Relaxed structures: P63/mmc Tb(0001) on R3m InSe(0001)

9 cells of Tb(0001) on 7 of InSe(0001), with [2-1-10] along [41-50]; the film is strained by −2.5% and −2.5% in the plane and +2.0% along its normal. The learned potential PET-MAD placed the film on the substrate, for up to three pairs of terminations. DFT then relaxed up to 6 Å on each side of the interface, with the rest of the substrate held and the rest of the film rigid, and the same atoms of each slab alone.

The interface (In42Se42Tb45), relaxed in r2SCAN+rVV10:
129
Lattice="-2.011 10.4495 0 -8.044 -6.9663 0 0 0 50.4" pbc="T T F"
Se -8.039 -6.96 7.234
Se -6.028 -3.477 7.234
Se -8.039 0.006 7.234
Se -4.017 0.006 7.234
Se -6.028 3.489 7.234
Se -2.006 3.489 7.234
Se -4.017 6.972 7.234
In -8.039 -4.638 8.507
In -6.028 -1.155 8.507
In -2.006 -1.155 8.507
In -8.039 2.328 8.507
In -4.017 2.328 8.507
In -6.028 5.812 8.507
In -2.006 5.812 8.507
In -8.044 -4.644 11.302
In -6.033 -1.161 11.302
In -2.011 -1.161 11.302
In -8.044 2.322 11.302
In -4.022 2.322 11.302
In -6.033 5.805 11.302
In -2.011 5.805 11.302
Se -6.033 -3.483 12.573
Se -8.044 0 12.573
Se -4.022 0 12.573
Se 0 0 12.573
Se -6.033 3.483 12.573
Se -2.011 3.483 12.573
Se -4.022 6.966 12.573
Se -8.044 -4.644 15.677
Se -6.033 -1.161 15.677
Se -2.011 -1.161 15.677
Se -8.044 2.322 15.677
Se -4.022 2.322 15.677
Se -6.033 5.805 15.677
Se -2.011 5.805 15.677
In -8.044 -2.322 16.947
In -4.022 -2.322 16.947
In -6.033 1.161 16.947
In -2.011 1.161 16.947
In -8.044 4.644 16.947
In -4.022 4.644 16.947
In -2.011 8.127 16.947
In -8.044 -2.322 19.735
In -4.022 -2.322 19.735
In -6.033 1.161 19.735
In -2.011 1.161 19.735
In -8.044 4.644 19.735
In -4.022 4.644 19.735
In -2.011 8.127 19.735
Se -8.044 -4.644 21.005
Se -6.033 -1.161 21.005
Se -2.011 -1.161 21.005
Se -8.044 2.322 21.005
Se -4.022 2.322 21.005
Se -6.033 5.805 21.005
Se -2.011 5.805 21.005
Se -8.044 -2.322 24.11
Se -4.022 -2.322 24.11
Se -6.033 1.161 24.11
Se -2.011 1.161 24.11
Se -8.044 4.644 24.11
Se -4.022 4.644 24.11
Se -2.011 8.127 24.11
In -6.041 -3.475 25.434
In -8.061 0.017 25.403
In -4.024 0.003 25.416
In -10.043 3.485 25.421
In -6.043 3.496 25.439
In -1.988 3.484 25.421
In -4.037 6.945 25.416
In -1.987 -1.152 27.507
In -6.078 -1.047 27.51
In -4.038 2.394 27.541
In -8.059 -4.619 27.601
In -8.075 2.394 27.603
In -2.08 5.844 27.619
In -6.132 5.865 27.597
Se -8.077 4.663 29.28
Se -8.58 -2.665 29.641
Se -4.655 -2.152 29.642
Se -5.765 1.493 29.602
Se -4.202 5.176 29.613
Se -1.611 7.96 29.616
Se -1.98 0.659 29.651
Tb -4.13 0.009 31.445
Tb -2.135 5.819 31.555
Tb -5.436 6.841 31.641
Tb -6.71 -2.333 31.686
Tb -7.618 1.16 31.662
Tb -1.423 2.45 31.69
Tb -4.925 3.396 31.651
Tb -2.851 9.392 31.69
Tb -8.199 4.656 31.974
Tb -4.784 -1.943 34.542
Tb -8.181 -0.802 34.484
Tb -5.524 1.493 34.545
Tb -2.864 3.891 34.488
Tb -3.472 7.378 34.476
Tb -7.548 -4.212 34.588
Tb -2.159 0.42 34.568
Tb -8.869 2.643 34.58
Tb -6.118 5.028 34.576
Tb -6.843 -2.324 37.385
Tb -4.161 -0.002 37.385
Tb -7.513 1.159 37.385
Tb -1.48 2.32 37.385
Tb -4.832 3.481 37.385
Tb -8.183 4.642 37.385
Tb -2.15 5.803 37.385
Tb -5.502 6.965 37.385
Tb -2.821 9.287 37.385
Tb -7.51 -4.258 40.3
Tb -4.829 -1.936 40.3
Tb -8.181 -0.775 40.3
Tb -2.148 0.386 40.3
Tb -5.499 1.547 40.3
Tb -8.851 2.708 40.3
Tb -2.818 3.869 40.3
Tb -6.17 5.031 40.3
Tb -3.488 7.353 40.3
Tb -6.842 -2.335 43.089
Tb -4.161 -0.013 43.089
Tb -7.512 1.148 43.089
Tb -1.479 2.309 43.089
Tb -4.831 3.47 43.089
Tb -8.183 4.631 43.089
Tb -2.15 5.792 43.089
Tb -5.501 6.953 43.089
Tb -2.82 9.275 43.089

The strained slab of P63/mmc Tb(0001) alone (Tb45), relaxed in r2SCAN+rVV10:
45
Lattice="-2.011 10.4495 0 -8.044 -6.9663 0 0 0 25.6" pbc="T T F"
Tb -6.854 -2.322 7.095
Tb -4.174 0.001 7.1
Tb -7.526 1.162 7.096
Tb -1.492 2.322 7.096
Tb -4.844 3.483 7.097
Tb -8.195 4.645 7.102
Tb -2.162 5.806 7.102
Tb -5.515 6.968 7.096
Tb -2.833 9.29 7.096
Tb -7.523 -4.247 9.888
Tb -4.844 -1.923 9.89
Tb -8.193 -0.761 9.89
Tb -2.16 0.396 9.89
Tb -5.511 1.561 9.89
Tb -8.864 2.72 9.888
Tb -2.829 3.88 9.891
Tb -6.183 5.043 9.888
Tb -3.503 7.364 9.89
Tb -6.855 -2.31 12.802
Tb -4.174 0.012 12.802
Tb -7.526 1.173 12.802
Tb -1.493 2.334 12.802
Tb -4.844 3.495 12.802
Tb -8.196 4.656 12.802
Tb -2.163 5.817 12.802
Tb -5.515 6.978 12.802
Tb -2.833 9.3 12.802
Tb -7.523 -4.244 15.717
Tb -4.842 -1.922 15.717
Tb -8.194 -0.761 15.717
Tb -2.16 0.4 15.717
Tb -5.512 1.561 15.717
Tb -8.864 2.722 15.717
Tb -2.831 3.883 15.717
Tb -6.183 5.044 15.717
Tb -3.501 7.366 15.717
Tb -6.855 -2.322 18.505
Tb -4.174 0 18.505
Tb -7.525 1.162 18.505
Tb -1.492 2.323 18.505
Tb -4.844 3.484 18.505
Tb -8.196 4.645 18.505
Tb -2.163 5.806 18.505
Tb -5.514 6.967 18.505
Tb -2.833 9.289 18.505
